Relaxed structures: R-3m TlErS2(0001) on P-62m CaAgP(0001)

6 cells of TlErS2(0001) on 2 of CaAgP(0001), with [1-100] along [2-1-10]; the film is strained by +2.5% and +2.5% in the plane and −1.8% along its normal. The learned potential PET-MAD placed the film on the substrate, for up to three pairs of terminations. DFT then relaxed up to 6 Å on each side of the interface, with the rest of the substrate held and the rest of the film rigid, and the same atoms of each slab alone.

The interface (36 Ag, 36 Ca, 18 Er, 36 P, 36 S and 18 Tl atoms), relaxed in r2SCAN+rVV10:
180
Lattice="-3.502 6.0656 0 -10.506 -6.0656 0 0 0 60.48" pbc="T T F"
P -3.456 5.986 6.81
Ca -11.176 0.155 7.134
Ca -1.363 2.352 7.127
Ca -5.054 3.696 7.132
P -10.489 -1.998 8.905
P -3.533 2.02 8.904
Ag -9.596 -4.498 9.006
Ag -6.054 -1.65 9.028
Ag -1.813 -0.003 9.013
P -10.486 2.023 9.018
P -7.011 4.027 9.019
Ag -2.637 4.568 8.982
Ag -8.789 0.01 9.151
Ag -6.121 1.554 9.15
Ca -8.446 -2.533 11.036
P -6.974 -0.049 10.957
Ca -4.09 -0.021 11.039
Ca -1.463 2.529 11.046
Ca -11.149 0.009 11.078
P -0.017 0.028 11.072
Ca -8.446 2.492 11.076
Ca -4.941 3.591 11.078
Ag -9.627 -4.543 13.13
P -7.004 -4.044 13.13
P -10.506 -2.022 13.13
P -3.502 -2.022 13.13
Ag -6.125 -1.523 13.13
Ag -8.762 0 13.13
Ag -1.758 0 13.13
Ag -6.125 1.523 13.13
P -3.502 2.022 13.13
Ag -2.623 4.543 13.13
Ca -8.449 -2.502 15.217
Ca -11.119 0 15.217
P -7.004 0 15.217
Ca -4.115 0 15.217
P 0 0 15.217
Ca -8.449 2.502 15.217
Ca -1.445 2.502 15.217
Ca -4.947 3.563 15.217
Ag -9.627 -4.543 17.303
P -7.004 -4.044 17.303
P -10.506 -2.022 17.303
P -3.502 -2.022 17.303
Ag -6.125 -1.523 17.303
Ag -8.762 0 17.303
Ag -1.758 0 17.303
Ag -6.125 1.523 17.303
P -3.502 2.022 17.303
Ag -2.623 4.543 17.303
Ca -8.449 -2.502 19.39
Ca -11.119 0 19.39
P -7.004 0 19.39
Ca -4.115 0 19.39
P 0 0 19.39
Ca -8.449 2.502 19.39
Ca -1.445 2.502 19.39
Ca -4.947 3.563 19.39
Ag -9.627 -4.543 21.476
P -7.004 -4.044 21.476
P -10.506 -2.022 21.476
P -3.502 -2.022 21.476
Ag -6.125 -1.523 21.476
Ag -8.762 0 21.476
Ag -1.758 0 21.476
Ag -6.125 1.523 21.476
P -3.502 2.022 21.476
Ag -2.623 4.543 21.476
Ca -8.449 -2.502 23.563
Ca -11.119 0 23.563
P -7.004 0 23.563
Ca -4.115 0 23.563
P 0 0 23.563
Ca -8.449 2.502 23.563
Ca -1.445 2.502 23.563
Ca -4.947 3.563 23.563
Ag -9.627 -4.543 25.649
P -7.004 -4.044 25.649
P -10.506 -2.022 25.649
P -3.502 -2.022 25.649
Ag -6.125 -1.523 25.649
Ag -8.762 0 25.649
Ag -1.758 0 25.649
Ag -6.125 1.523 25.649
P -3.502 2.022 25.649
Ag -2.623 4.543 25.649
Ca -8.392 -2.444 27.732
Ca -11.081 0.008 27.722
P -7.02 0.029 27.692
Ca -4.193 -0.019 27.732
Ca -1.43 2.478 27.689
Ca -4.971 3.535 27.722
Ca -8.44 2.488 27.766
P -3.485 6.037 27.802
Ag -9.581 -4.494 29.644
Ag -1.822 -0.014 29.644
Ag -2.558 4.432 29.644
P -10.477 -2.041 29.77
P -3.499 1.989 29.77
P -7.012 -4.011 29.88
P -3.525 -1.997 29.88
Ag -6.067 -1.623 29.882
Ag -8.913 0.027 29.866
Ag -6.071 1.67 29.869
P -6.995 -0.011 31.529
Tl -11.712 -0.043 31.867
Tl -1.244 2.156 31.853
Tl -4.61 4.058 31.867
Ca -8.439 -2.266 32.012
Ca -4.32 0.109 32.011
Ca -8.318 2.275 32.026
S -5.786 -2.104 34.039
S -9.474 0.015 34.05
S -5.777 2.149 34.05
S -9.332 -3.958 34.151
S -12.848 -2.005 34.227
S -2.409 0.039 34.151
Er -7.016 0.025 35.299
Er -10.526 -6.027 35.54
Er -7.008 -4.028 35.583
Er -10.53 -1.973 35.602
Er -3.509 -2.009 35.583
Er -3.528 2.069 35.602
S -8.129 -1.932 36.916
S -4.764 0.011 36.916
S -8.14 1.973 36.916
S -11.68 -4.027 37.014
S -11.71 0.058 37.019
S -4.696 4.107 37.019
Tl -9.355 -4.008 39.2
Tl -12.857 -1.986 39.2
Tl -5.853 -1.987 39.2
Tl -9.355 0.035 39.2
Tl -2.351 0.035 39.2
Tl -5.853 2.057 39.2
S -10.524 -6.031 41.432
S -7.022 -4.01 41.432
S -10.524 -1.988 41.432
S -3.52 -1.988 41.432
S -7.022 0.034 41.432
S -3.52 2.056 41.432
Er -11.69 -4.009 42.867
Er -8.188 -1.987 42.867
Er -11.69 0.035 42.867
Er -4.686 0.035 42.867
Er -8.188 2.057 42.867
Er -4.686 4.079 42.867
S -9.356 -4.009 44.303
S -12.858 -1.987 44.303
S -5.854 -1.987 44.303
S -9.356 0.034 44.303
S -2.352 0.034 44.303
S -5.854 2.056 44.303
Tl -10.522 -6.03 46.536
Tl -7.02 -4.008 46.536
Tl -10.522 -1.986 46.536
Tl -3.518 -1.986 46.536
Tl -7.02 0.035 46.536
Tl -3.518 2.057 46.536
S -8.21 -1.953 48.752
S -11.67 -0.007 48.78
S -4.708 0.068 48.752
S -8.168 2.015 48.78
S -1.206 2.09 48.752
S -4.666 4.036 48.78
Er -9.348 -4.029 50.195
Er -5.846 -2.007 50.195
Er -2.344 0.015 50.195
Er -9.368 0.047 50.292
Er -5.867 2.069 50.292
Er -2.365 4.091 50.292
S -7.044 -3.973 51.676
S -3.542 -1.951 51.676
S -0.04 0.071 51.676
S -10.495 -2.043 51.751
S -6.993 -0.021 51.751
S -3.491 2.001 51.751
Tl -11.625 -4.124 53.602
Tl -8.123 -2.102 53.602
Tl -4.622 -0.08 53.602

The strained slab of R-3m TlErS2(0001) alone (18 Er, 36 S and 18 Tl atoms), relaxed in r2SCAN+rVV10:
72
Lattice="-3.502 6.0656 0 -10.506 -6.0656 0 0 0 34.56" pbc="T T F"
Tl -11.745 -3.906 6.646
Tl -8.243 -1.884 6.646
Tl -4.741 0.138 6.646
S -9.378 -3.961 8.467
S -12.834 -2.02 8.539
S -5.876 -1.939 8.467
S -9.332 0.002 8.539
S -2.374 0.083 8.467
S -5.83 2.024 8.539
Er -10.509 -6.045 9.901
Er -7.008 -4.024 9.901
Er -3.505 -2.002 9.901
Er -10.526 -1.973 9.971
Er -7.024 0.049 9.971
Er -3.522 2.071 9.971
S -11.666 -4.042 11.388
S -8.164 -2.02 11.388
S -4.662 0.002 11.388
S -11.705 0.07 11.358
S -8.203 2.092 11.358
S -4.701 4.114 11.358
Tl -9.349 -4.009 13.607
Tl -12.851 -1.987 13.607
Tl -5.847 -1.988 13.607
Tl -9.349 0.034 13.607
Tl -2.345 0.034 13.607
Tl -5.847 2.056 13.607
S -10.518 -6.032 15.838
S -7.016 -4.011 15.838
S -10.518 -1.989 15.838
S -3.514 -1.989 15.838
S -7.016 0.033 15.838
S -3.514 2.055 15.838
Er -11.684 -4.01 17.274
Er -8.182 -1.988 17.274
Er -11.684 0.034 17.274
Er -4.68 0.034 17.274
Er -8.182 2.056 17.274
Er -4.68 4.078 17.274
S -9.35 -4.01 18.71
S -12.852 -1.988 18.71
S -5.848 -1.988 18.71
S -9.35 0.033 18.71
S -2.346 0.033 18.71
S -5.848 2.055 18.71
Tl -10.516 -6.031 20.942
Tl -7.014 -4.009 20.942
Tl -10.516 -1.987 20.942
Tl -3.512 -1.988 20.942
Tl -7.014 0.034 20.942
Tl -3.512 2.056 20.942
S -11.706 -3.976 23.158
S -8.204 -1.954 23.158
S -11.664 -0.008 23.186
S -4.702 0.067 23.158
S -8.162 2.014 23.186
S -4.66 4.035 23.186
Er -9.342 -4.029 24.602
Er -5.84 -2.008 24.602
Er -2.338 0.014 24.602
Er -12.864 -1.976 24.698
Er -9.362 0.046 24.698
Er -5.86 2.068 24.698
S -10.54 -5.996 26.082
S -7.038 -3.974 26.082
S -3.536 -1.952 26.082
S -10.489 -2.044 26.157
S -6.987 -0.022 26.157
S -3.485 2 26.157
Tl -11.619 -4.125 28.008
Tl -8.117 -2.103 28.008
Tl -4.615 -0.081 28.008
